Relaxed surfaces of CdBi2Ir11Sn12Pt2 (P-3m1)

Miller indices refer to the conventional cell with roughly a = 4.0 Å, c = 40.6 Å. A slab's termination, or an adsorbate's site, needn't be the most stable one. Unless it was free, the lattice is the bulk crystal's, which may come from another functional.

A (0001) slab (4 Bi, 2 Cd, 22 Ir, 4 Pt and 24 Sn atoms), relaxed in r2SCAN:
56
Lattice="4.0428 0 0 0 7.0024 0 0 0 54.8303" pbc="T T F"
Cd 0 0.15 7.059
Bi 0 2.32 9.24
Bi 2.021 5.849 9.236
Ir 2.021 3.506 10.697
Ir 0 6.994 10.761
Sn 2.021 1.178 12.105
Sn 0 4.657 12.119
Ir 0 0.001 13.501
Ir 2.021 3.498 13.485
Sn 0 2.333 14.879
Sn 2.021 5.834 14.876
Ir 2.021 3.499 16.261
Ir 0 7 16.269
Sn 2.021 1.165 17.64
Sn 0 4.667 17.636
Ir 2.021 3.5 19.039
Ir 0 6.998 19.044
Sn 0 2.331 20.371
Sn 2.021 5.832 20.376
Pt 0 0 21.839
Pt 2.021 3.5 21.837
Sn 2.021 1.168 23.299
Sn 0 4.669 23.295
Ir 2.021 3.503 24.635
Ir 0 7.001 24.636
Sn 0 2.334 26.031
Sn 2.021 5.835 26.036
Ir 0 0.002 27.415
Ir 2.021 3.499 27.415
Sn 2.021 1.167 28.799
Sn 0 4.669 28.794
Ir 2.021 3.503 30.194
Ir 0 7 30.195
Sn 0 2.334 31.531
Sn 2.021 5.835 31.535
Pt 0 0.002 32.993
Pt 2.021 3.501 32.991
Sn 2.021 1.17 34.459
Sn 0 4.671 34.455
Ir 0 0.001 35.792
Ir 2.021 3.506 35.786
Sn 0 2.337 37.19
Sn 2.021 5.837 37.194
Ir 0 0.003 38.569
Ir 2.021 3.503 38.561
Sn 2.021 1.168 39.952
Sn 0 4.669 39.954
Ir 0 0.003 41.346
Ir 2.021 3.5 41.329
Sn 0 2.323 42.725
Sn 2.021 5.847 42.711
Ir 2.021 3.51 44.07
Ir 0 6.997 44.133
Bi 2.021 1.181 45.591
Bi 0 4.655 45.594
Cd 2.021 3.351 47.771

A (10-11) slab (8 Bi, 4 Cd, 44 Ir, 8 Pt and 48 Sn atoms), relaxed in r2SCAN with the first 55 atoms held:
112
Lattice="4.0428 0 0 2.0214 40.5218 0 0 0 29.8915" pbc="T T F"
Sn 2.021 15.498 11.683
Sn 4.043 29.442 11.721
Ir 4.043 2.877 11.76
Ir 4.043 5.641 11.999
Ir 4.043 8.393 12.238
Sn 2.021 20.988 12.159
Sn 4.043 34.937 12.197
Ir 4.043 11.158 12.478
Sn 2.021 26.617 12.647
Pt 4.043 13.948 12.72
Bi 2.021 1.341 12.798
Ir 4.043 16.739 12.962
Sn 2.021 32.101 13.123
Ir 4.043 19.505 13.202
Sn 2.021 6.908 13.281
Ir 4.043 22.27 13.442
Bi 2.021 37.669 13.606
Pt 4.043 25.061 13.684
Sn 2.021 12.392 13.756
Ir 4.043 27.851 13.926
Sn 4.043 4.072 14.206
Sn 2.021 18.022 14.245
Ir 4.043 30.616 14.165
Ir 4.043 33.368 14.404
Ir 4.043 36.132 14.644
Sn 4.043 9.567 14.683
Sn 2.021 23.511 14.721
Cd 4.043 39.614 14.946
Ir 2.021 2.575 15.248
Sn 4.043 15.195 15.171
Sn 2.021 29.14 15.209
Ir 2.021 5.339 15.487
Sn 4.043 20.685 15.647
Ir 2.021 8.091 15.726
Sn 2.021 34.634 15.685
Ir 2.021 10.856 15.966
Sn 4.043 26.315 16.135
Pt 2.021 13.646 16.208
Bi 4.043 1.038 16.286
Ir 2.021 16.437 16.45
Sn 4.043 31.799 16.611
Ir 2.021 19.202 16.69
Sn 4.043 6.605 16.769
Ir 2.021 21.968 16.93
Bi 4.043 37.366 17.094
Sn 4.043 12.089 17.244
Pt 2.021 24.759 17.172
Ir 2.021 27.548 17.414
Sn 2.021 3.77 17.694
Sn 4.043 17.719 17.733
Ir 2.021 30.313 17.653
Ir 2.021 33.065 17.892
Ir 2.021 35.829 18.132
Sn 2.021 9.264 18.171
Sn 4.043 23.209 18.209
Sn 4.042 4.414 7.692
Sn 4.042 10.083 8.017
Cd 4.043 39.682 8.302
Ir 2.02 2.933 8.44
Sn 4.043 15.744 8.434
Ir 2.021 5.887 8.507
Ir 2.021 8.546 8.733
Ir 2.021 11.451 9.013
Sn 4.043 21.229 8.999
Pt 2.021 14.174 9.283
Bi 4.043 36.682 9.312
Sn 4.043 26.881 9.402
Bi 4.042 1.387 9.467
Ir 2.021 17.031 9.517
Sn 4.042 7.16 9.804
Ir 2.021 19.724 9.77
Ir 2.021 22.588 10.003
Sn 4.043 32.361 9.962
Sn 4.043 12.665 10.274
Pt 2.021 25.311 10.251
Ir 2.021 28.168 10.478
Cd 2.02 39.108 10.622
Sn 2.021 4.347 10.698
Ir 2.021 30.857 10.723
Sn 4.042 18.301 10.78
Ir 2.022 33.733 10.933
Sn 2.022 9.83 11.121
Ir 2.021 36.467 11.093
Sn 4.043 23.805 11.244
Sn 2.021 14.898 18.648
Ir 4.043 2.208 18.803
Sn 4.043 28.867 18.769
Ir 4.042 4.943 19.13
Sn 2.021 20.404 19.111
Ir 4.043 7.829 19.16
Sn 4.043 34.335 19.152
Ir 4.043 10.53 19.411
Cd 2.022 40.202 19.511
Pt 4.043 13.389 19.641
Sn 2.021 26.032 19.616
Ir 4.043 16.115 19.887
Sn 2.021 6.389 20.008
Ir 4.043 18.978 20.121
Sn 2.022 31.535 20.087
Ir 4.043 21.672 20.374
Bi 2.021 37.417 20.419
Sn 2.021 11.821 20.49
Bi 2.022 2.831 20.572
Pt 4.043 24.527 20.612
Sn 2.021 17.474 20.891
Ir 4.043 27.243 20.879
Ir 4.043 30.15 21.155
Ir 4.043 35.775 21.331
Ir 4.043 32.81 21.365
Sn 2.021 22.956 21.458
Sn 2.022 28.616 21.864
Sn 2.021 34.318 22.11

A (10-10) slab (8 Bi, 4 Cd, 44 Ir, 8 Pt and 48 Sn atoms), relaxed in r2SCAN with the first 42 atoms held:
112
Lattice="4.0428 0 0 0 40.3703 0 0 0 27.2977" pbc="T T F"
Cd 0 0 11.898
Ir 0 3.495 11.898
Ir 0 6.27 11.898
Ir 0 9.032 11.898
Ir 0 11.808 11.898
Pt 0 14.608 11.898
Ir 0 17.409 11.898
Ir 0 20.185 11.898
Ir 0 22.961 11.898
Pt 0 25.762 11.898
Ir 0 28.563 11.898
Ir 0 31.338 11.898
Ir 0 34.1 11.898
Ir 0 36.875 11.898
Bi 2.021 2.054 13.065
Sn 2.021 7.642 13.065
Sn 2.021 13.147 13.065
Sn 2.021 18.798 13.065
Sn 2.021 24.308 13.065
Sn 2.021 29.958 13.065
Sn 2.021 35.473 13.065
Sn 0 4.897 14.232
Sn 0 10.412 14.232
Sn 0 16.062 14.232
Sn 0 21.573 14.232
Sn 0 27.223 14.232
Sn 0 32.728 14.232
Bi 0 38.316 14.232
Cd 2.021 0 15.399
Ir 2.021 3.495 15.399
Ir 2.021 6.27 15.399
Ir 2.021 9.032 15.399
Ir 2.021 11.808 15.399
Pt 2.021 14.608 15.399
Ir 2.021 17.409 15.399
Ir 2.021 20.185 15.399
Ir 2.021 22.961 15.399
Pt 2.021 25.762 15.399
Ir 2.021 28.563 15.399
Ir 2.021 31.338 15.399
Ir 2.021 34.1 15.399
Ir 2.021 36.875 15.399
Bi 0 38.341 7.092
Cd 2.021 0.589 7.458
Sn 0 16.03 7.453
Sn 0 21.556 7.532
Sn 0 27.237 7.465
Sn 0 4.715 7.58
Sn 0 10.346 7.557
Sn 0 32.793 7.565
Ir 2.021 36.94 8.28
Ir 2.021 3.245 8.4
Ir 2.021 6.199 8.378
Ir 2.021 8.883 8.412
Ir 2.021 11.797 8.42
Pt 2.021 14.536 8.444
Ir 2.021 17.412 8.415
Ir 2.021 20.109 8.415
Ir 2.021 23.006 8.416
Pt 2.021 25.74 8.444
Ir 2.021 28.625 8.419
Ir 2.021 31.333 8.417
Ir 2.021 34.28 8.392
Bi 0 1.883 9.635
Sn 0 7.575 9.576
Sn 0 13.124 9.571
Sn 0 18.787 9.582
Sn 0 24.311 9.574
Sn 0 29.983 9.58
Sn 0 35.576 9.576
Bi 2.021 38.292 10.61
Sn 2.021 4.846 10.673
Sn 2.021 10.375 10.672
Sn 2.021 16.079 10.701
Sn 2.021 21.565 10.667
Sn 2.021 27.26 10.7
Sn 2.021 32.766 10.661
Sn 0 7.605 16.636
Sn 0 13.11 16.597
Sn 0 18.805 16.631
Sn 0 24.291 16.597
Sn 0 29.996 16.626
Sn 0 35.525 16.625
Bi 0 2.078 16.687
Sn 2.021 4.794 17.722
Sn 2.021 10.387 17.718
Sn 2.021 16.059 17.724
Sn 2.021 21.583 17.715
Sn 2.021 27.246 17.727
Sn 2.021 32.795 17.722
Bi 2.021 38.488 17.663
Ir 0 6.091 18.906
Ir 0 9.037 18.881
Ir 0 11.745 18.878
Pt 0 14.63 18.853
Ir 0 17.365 18.882
Ir 0 20.262 18.882
Ir 0 22.959 18.882
Pt 0 25.834 18.854
Ir 0 28.573 18.877
Ir 0 31.487 18.885
Ir 0 34.171 18.919
Ir 0 37.125 18.898
Ir 0 3.43 19.017
Sn 2.021 7.577 19.733
Sn 2.021 30.024 19.741
Sn 2.021 35.655 19.718
Sn 2.021 13.133 19.833
Sn 2.021 18.814 19.766
Sn 2.021 24.341 19.845
Cd 0 39.781 19.84
Bi 2.021 2.029 20.205

A (0001) slab (2 Bi, 1 Cd, 11 Ir, 2 Pt and 12 Sn atoms), relaxed in r2SCAN with the first 21 atoms held:
28
Lattice="4.0428 0 0 -2.0214 3.5012 0 0 0 52.7761" pbc="T T F"
Sn 2.021 1.167 12.127
Ir 0 0 13.5
Sn 0 2.334 14.872
Ir 0 0 16.262
Sn 2.021 1.167 17.642
Ir 0 0 19.038
Sn 0 2.334 20.377
Pt 0 0 21.838
Sn 2.021 1.167 23.292
Ir 0 0 24.639
Sn 0 2.334 26.028
Ir 0 0 27.415
Sn 2.021 1.167 28.803
Ir 0 0 30.191
Sn 0 2.334 31.538
Pt 0 0 32.992
Sn 2.021 1.167 34.453
Ir 0 0 35.793
Sn 0 2.334 37.188
Ir 0 0 38.568
Sn 2.021 1.167 39.958
Cd 0 0 6.858
Bi 0 2.334 9.257
Ir 0 0 10.731
Ir 0 0 41.337
Sn 0 2.334 42.718
Ir 0 0 44.134
Bi 2.021 1.167 45.617

A (01-11) slab (8 Bi, 4 Cd, 44 Ir, 8 Pt and 48 Sn atoms), relaxed in r2SCAN with the first 59 atoms held:
112
Lattice="4.0428 0 0 -2.0214 40.5218 0 0 0 30.3828" pbc="T T F"
Cd 2.021 0.303 11.703
Sn 0 13.501 11.73
Sn 2.021 27.626 11.677
Ir 0 37.342 12.005
Sn 0 8.017 12.206
Sn 2.021 21.996 12.165
Ir 0 34.578 12.245
Ir 0 31.826 12.484
Sn 2.021 16.506 12.641
Bi 0 2.45 12.689
Ir 0 29.061 12.724
Pt 0 26.271 12.965
Sn 2.021 10.878 13.129
Ir 0 23.48 13.208
Sn 2.021 36.046 13.289
Ir 0 20.715 13.447
Sn 2.021 5.383 13.606
Ir 0 17.949 13.687
Sn 2.021 30.552 13.766
Pt 0 15.158 13.929
Ir 0 12.369 14.171
Bi 0 38.979 14.206
Sn 2.021 24.923 14.254
Ir 0 9.603 14.411
Ir 0 6.851 14.65
Sn 2.021 19.433 14.73
Sn 0 33.412 14.689
Ir 0 4.087 14.889
Cd 0 0.605 15.191
Sn 2.021 13.804 15.218
Sn 0 27.928 15.165
Ir 2.021 37.645 15.493
Sn 2.021 8.32 15.694
Sn 0 22.299 15.653
Ir 2.021 34.88 15.733
Ir 2.021 32.129 15.972
Sn 0 16.809 16.129
Bi 2.021 2.752 16.177
Ir 2.021 29.363 16.212
Pt 2.021 26.574 16.454
Sn 0 11.18 16.617
Ir 2.021 23.783 16.696
Sn 0 36.348 16.777
Ir 2.021 21.017 16.935
Sn 0 5.686 17.094
Ir 2.021 18.252 17.175
Sn 0 30.854 17.254
Pt 2.021 15.461 17.417
Ir 2.021 12.671 17.659
Sn 0 25.226 17.742
Bi 2.021 39.282 17.694
Ir 2.021 9.906 17.899
Ir 2.021 7.154 18.138
Sn 0 19.736 18.218
Sn 2.021 33.715 18.177
Ir 2.021 4.39 18.378
Cd 2.021 0.908 18.68
Sn 0 14.106 18.706
Sn 2.021 28.231 18.653
Bi 0 37.829 7.026
Sn 0 32.824 7.992
Sn 0 27.333 8.429
Ir 2.021 37.01 8.481
Ir 2.021 34.357 8.747
Sn 0 21.69 9.011
Ir 2.021 31.467 9.013
Ir 2.021 28.783 9.275
Sn 0 16.196 9.388
Pt 2.021 25.929 9.539
Cd 0 1.927 9.558
Ir 2.021 23.203 9.767
Sn 0 35.724 9.841
Sn 0 10.556 9.957
Ir 2.021 20.341 10.029
Ir 2.021 17.644 10.24
Sn 0 30.253 10.297
Sn 0 5.001 10.38
Pt 2.021 14.791 10.495
Bi 2.021 38.713 10.591
Ir 2.021 12.05 10.731
Sn 0 24.617 10.777
Ir 2.021 3.309 10.943
Ir 2.021 9.176 10.969
Sn 2.021 33.099 11.134
Ir 2.021 6.44 11.188
Sn 0 19.111 11.27
Ir 0 38.03 18.964
Sn 2.021 22.615 19.113
Sn 0 8.63 19.24
Ir 0 35.182 19.2
Ir 0 32.501 19.417
Sn 2.021 17.11 19.605
Ir 0 29.645 19.651
Bi 0 3.039 19.781
Pt 0 26.922 19.889
Sn 2.021 36.659 19.972
Sn 2.021 11.482 20.085
Ir 0 24.075 20.142
Ir 0 21.383 20.356
Sn 2.021 31.144 20.426
Sn 2.021 5.98 20.537
Ir 0 18.522 20.614
Pt 0 15.797 20.845
Sn 2.021 25.523 20.997
Ir 0 12.944 21.108
Ir 0 10.261 21.362
Sn 2.021 20.035 21.37
Ir 0 7.359 21.621
Ir 0 4.714 21.92
Sn 2.021 14.395 21.954
Sn 2.021 8.884 22.353
Bi 2.021 3.88 23.367

A (10-12) slab (8 Bi, 4 Cd, 44 Ir, 8 Pt and 48 Sn atoms), relaxed in r2SCAN with the first 76 atoms held:
112
Lattice="4.0428 0 0 0 40.9731 0 0 0 32.3342" pbc="T T F"
Ir 0 2.247 11.59
Sn 2.021 9.262 11.622
Sn 0 17.723 11.905
Pt 2.021 24.785 11.946
Sn 0 31.847 11.986
Ir 0 4.981 12.064
Ir 2.021 27.544 12.424
Bi 2.021 0.628 12.494
Ir 0 7.702 12.536
Sn 2.021 14.829 12.588
Sn 0 23.153 12.847
Ir 2.021 30.279 12.899
Bi 0 37.353 12.941
Ir 0 10.437 13.011
Sn 2.021 6.134 13.449
Ir 2.021 33 13.371
Pt 0 13.196 13.489
Sn 2.021 20.258 13.529
Sn 0 28.719 13.813
Ir 2.021 35.734 13.845
Ir 0 15.956 13.968
Sn 0 3.23 14.129
Sn 2.021 11.557 14.389
Ir 0 18.691 14.442
Cd 2.021 39.178 14.442
Sn 2.021 25.826 14.495
Sn 0 34.153 14.755
Ir 0 21.427 14.917
Ir 2.021 1.649 15.04
Sn 0 8.664 15.072
Sn 2.021 17.125 15.355
Pt 0 24.187 15.395
Sn 2.021 31.249 15.436
Ir 2.021 4.382 15.514
Bi 0 0.029 15.943
Ir 0 26.946 15.874
Ir 2.021 7.104 15.986
Sn 0 14.23 16.037
Sn 2.021 22.554 16.297
Ir 0 29.68 16.348
Bi 2.021 36.755 16.391
Ir 2.021 9.839 16.46
Ir 0 32.402 16.82
Sn 0 5.535 16.898
Pt 2.021 12.598 16.939
Sn 0 19.66 16.979
Sn 2.021 28.121 17.262
Ir 0 35.136 17.295
Ir 2.021 15.358 17.418
Sn 2.021 2.631 17.579
Sn 0 10.959 17.839
Ir 2.021 18.093 17.892
Sn 0 25.227 17.945
Cd 0 38.58 17.892
Sn 2.021 33.555 18.205
Ir 2.021 20.828 18.366
Ir 0 1.05 18.489
Sn 2.021 8.065 18.522
Sn 0 16.527 18.805
Pt 2.021 23.588 18.845
Sn 0 30.651 18.886
Ir 0 3.784 18.963
Ir 2.021 26.347 19.324
Ir 0 6.506 19.436
Bi 2.021 40.404 19.393
Sn 2.021 13.632 19.487
Sn 0 21.956 19.746
Ir 2.021 29.082 19.798
Bi 0 36.157 19.841
Ir 0 9.24 19.91
Sn 2.021 4.937 20.348
Ir 2.021 31.804 20.27
Pt 0 12 20.388
Sn 2.021 19.061 20.429
Sn 0 27.523 20.712
Ir 2.021 34.537 20.744
Sn 0 4.138 7.713
Ir 2.021 2.606 8.375
Sn 0 9.759 8.515
Ir 2.021 5.548 8.633
Bi 0 0.906 9.102
Ir 2.021 8.181 9.116
Sn 0 15.369 9.369
Ir 2.021 11.034 9.615
Sn 0 6.695 10.017
Pt 2.021 13.73 10.082
Sn 0 20.795 10.395
Ir 2.021 16.552 10.565
Sn 2.021 3.818 10.694
Sn 0 12.148 10.95
Cd 0 39.521 10.889
Ir 2.021 19.228 11.034
Sn 0 26.397 11.225
Ir 2.021 22.059 11.518
Ir 0 14.726 20.816
Sn 2.021 10.387 21.109
Ir 0 17.556 21.3
Sn 2.021 24.636 21.385
Cd 2.021 38.237 21.446
Sn 0 32.967 21.64
Ir 0 20.233 21.77
Sn 2.021 15.99 21.939
Pt 0 23.055 22.252
Sn 2.021 30.09 22.317
Ir 0 25.75 22.719
Sn 2.021 21.416 22.966
Ir 0 28.604 23.218
Bi 2.021 35.878 23.232
Ir 0 31.236 23.701
Sn 2.021 27.025 23.819
Ir 0 34.178 23.959
Sn 2.021 32.646 24.621

A (01-12) slab (8 Bi, 4 Cd, 44 Ir, 8 Pt and 48 Sn atoms), relaxed in r2SCAN with the first 80 atoms held:
112
Lattice="4.0428 0 0 0 40.9731 0 0 0 33.3061" pbc="T T F"
Sn 2.021 33.244 11.635
Sn 0 24.748 11.924
Sn 0 10.658 11.999
Ir 2.021 17.751 11.953
Ir 0 37.529 12.076
Pt 2.021 14.991 12.432
Sn 2.021 27.82 12.575
Ir 0 34.795 12.55
Sn 0 5.224 12.941
Ir 2.021 12.232 12.91
Sn 0 19.319 12.866
Ir 0 32.074 13.022
Ir 2.021 9.498 13.385
Sn 2.021 22.252 13.541
Ir 0 29.339 13.496
Sn 2.021 36.347 13.465
Sn 0 13.751 13.831
Ir 2.021 6.776 13.857
Pt 0 26.58 13.975
Bi 0 39.348 14.129
Ir 2.021 4.042 14.331
Sn 2.021 30.913 14.408
Sn 2.021 16.823 14.483
Ir 0 23.82 14.454
Sn 0 8.328 14.772
Cd 2.021 0.598 14.928
Ir 0 21.085 14.928
Sn 0 33.842 15.084
Sn 2.021 11.256 15.448
Ir 0 18.35 15.403
Sn 2.021 25.347 15.373
Ir 2.021 38.128 15.526
Bi 0 2.822 15.727
Pt 0 15.59 15.881
Sn 0 28.419 16.025
Ir 2.021 35.394 16
Sn 2.021 19.917 16.315
Sn 2.021 5.823 16.391
Ir 0 12.831 16.36
Ir 2.021 32.672 16.472
Ir 0 10.096 16.834
Ir 2.021 29.937 16.946
Sn 0 36.945 16.915
Sn 0 22.851 16.991
Ir 0 7.374 17.306
Sn 2.021 14.35 17.281
Pt 2.021 27.178 17.425
Bi 2.021 39.946 17.579
Ir 0 4.641 17.781
Sn 0 17.422 17.933
Ir 2.021 24.418 17.903
Sn 0 31.512 17.858
Sn 2.021 8.926 18.222
Cd 0 1.197 18.378
Ir 2.021 21.683 18.378
Sn 2.021 34.44 18.534
Sn 0 25.945 18.823
Sn 0 11.855 18.898
Ir 2.021 18.948 18.852
Ir 0 38.726 18.975
Bi 2.021 3.42 19.177
Pt 2.021 16.188 19.331
Ir 0 35.992 19.449
Sn 2.021 29.017 19.475
Sn 0 6.421 19.841
Ir 2.021 13.429 19.81
Sn 0 20.516 19.765
Ir 0 33.271 19.921
Ir 2.021 10.694 20.284
Sn 2.021 23.449 20.441
Ir 0 30.536 20.396
Sn 2.021 37.544 20.365
Sn 0 14.948 20.731
Ir 2.021 7.973 20.756
Pt 0 27.777 20.874
Ir 2.021 5.239 21.23
Sn 2.021 32.11 21.307
Sn 2.021 18.02 21.382
Ir 0 25.017 21.353
Sn 0 9.525 21.671
Bi 0 37.685 6.982
Cd 2.021 39.839 7.873
Sn 0 32.725 8.538
Ir 2.021 36.889 8.602
Ir 2.021 34.306 9.135
Sn 0 27.262 9.366
Ir 2.021 31.443 9.638
Ir 2.021 28.779 10.084
Sn 0 35.804 10.055
Sn 0 21.691 10.406
Pt 2.021 25.956 10.586
Bi 2.021 38.796 10.703
Ir 2.021 23.257 11.046
Sn 0 30.315 10.985
Sn 0 16.257 11.21
Ir 2.021 20.435 11.536
Cd 0 2.204 12.712
Ir 0 22.332 21.77
Sn 2.021 26.512 22.096
Bi 0 3.537 22.221
Sn 2.021 12.445 22.322
Ir 0 19.507 22.261
Pt 0 16.808 22.724
Sn 2.021 21.075 22.899
Sn 2.021 7.051 23.223
Ir 0 13.979 23.218
Ir 0 11.309 23.687
Sn 2.021 15.498 23.94
Ir 0 5.48 24.037
Ir 0 8.445 24.141
Sn 2.021 10.026 24.775
Bi 2.021 4.784 25.575
